Relaxed surfaces of Mg2OSc3N5Zr (Pm)

Miller indices refer to the conventional cell with roughly a = 5.5 Å, b = 3.2 Å, c = 7.7 Å, beta = 89.9°. A slab's termination, or an adsorbate's site, needn't be the most stable one. Unless it was free, the lattice is the bulk crystal's, which may come from another functional.

A (101) slab (6 Mg, 15 N, 3 O, 9 Sc and 3 Zr atoms), relaxed in r2SCAN with the first 12 atoms held:
36
Lattice="3.1751 0 0 0 9.4664 0 0 0 26.2627" pbc="T T F"
Mg 1.588 0.797 11.981
N 0 2.402 12
Sc 1.588 3.927 11.97
N 0 5.58 11.976
N 0 8.636 11.975
Zr 1.588 7.149 12.088
O 1.588 0.794 14.22
Sc 0 2.404 14.18
N 1.588 3.898 14.188
N 1.588 7.056 14.201
Mg 0 8.671 14.232
Sc 0 5.483 14.293
Sc 1.588 0.739 7.533
N 0 2.433 7.548
Zr 1.588 4.039 7.635
N 0 5.513 7.572
Mg 1.588 7.123 7.569
N 0 8.728 7.597
N 1.588 0.759 9.71
N 1.588 3.925 9.737
Sc 0 8.714 9.693
Sc 0 2.335 9.78
Mg 0 5.529 9.758
O 1.588 7.116 9.822
N 0 2.31 16.436
Mg 1.588 3.936 16.437
Sc 1.588 7.082 16.423
Zr 1.588 0.85 16.547
N 0 5.547 16.504
N 0 8.712 16.499
Mg 0 2.374 18.62
Sc 0 5.515 18.575
N 1.588 0.727 18.651
O 1.588 3.915 18.656
N 1.588 7.03 18.675
Sc 0 8.661 18.694

A (11-2) slab (10 Mg, 25 N, 5 O, 15 Sc and 5 Zr atoms), relaxed in r2SCAN with the first 12 atoms held:
60
Lattice="6.3191 0 0 3.1459 9.4994 0 0 0 24.0232" pbc="T T F"
Sc 3.479 1.207 11.993
Sc 6.693 1.277 11.983
N 1.944 2.785 12.031
N 5.033 2.79 11.977
Sc 3.487 4.326 12.037
Mg 6.654 4.369 12.011
N 5.043 5.973 11.976
O 8.236 5.953 12.014
Zr 3.586 7.59 12.041
Mg 6.657 7.551 12.006
N 5.034 9.13 11.98
N 8.248 9.09 12.047
N 1.89 2.797 7.523
N 8.209 5.948 7.517
Sc 6.674 7.608 7.543
Sc 0.399 1.154 7.577
Mg 3.465 1.231 7.629
O 5.072 2.801 7.625
Mg 3.495 4.343 7.606
Zr 6.815 4.398 7.607
N 5.099 5.914 7.614
Sc 3.476 7.514 7.577
N 5.024 9.09 7.574
N 8.26 9.091 7.574
N 6.627 1.201 9.738
N 6.66 4.39 9.706
N 6.629 7.54 9.725
Sc 8.211 9.124 9.744
Sc 5.107 9.185 9.736
N 3.535 1.2 9.831
Sc 5.076 2.729 9.782
Mg 1.923 2.777 9.777
O 3.511 4.369 9.821
Zr 5.163 5.995 9.775
Mg 8.241 5.971 9.763
N 3.508 7.499 9.79
N 6.611 1.221 14.203
Sc 1.874 2.805 14.238
Sc 5.097 2.87 14.222
N 3.445 4.386 14.239
Mg 5.054 5.945 14.242
N 3.446 7.561 14.193
N 3.51 1.199 14.339
N 6.659 4.373 14.29
Sc 8.217 5.916 14.271
O 6.643 7.539 14.281
Mg 5.062 9.133 14.253
Zr 8.33 9.172 14.287
Mg 6.667 1.229 16.405
Zr 3.521 1.29 16.44
N 4.988 2.812 16.44
Sc 6.617 4.389 16.436
Sc 3.486 4.467 16.431
N 8.16 5.949 16.395
Mg 3.498 7.52 16.385
Sc 6.608 7.468 16.438
O 5.067 9.104 16.395
N 8.149 9.138 16.443
N 1.929 2.755 16.485
N 5.081 5.975 16.499
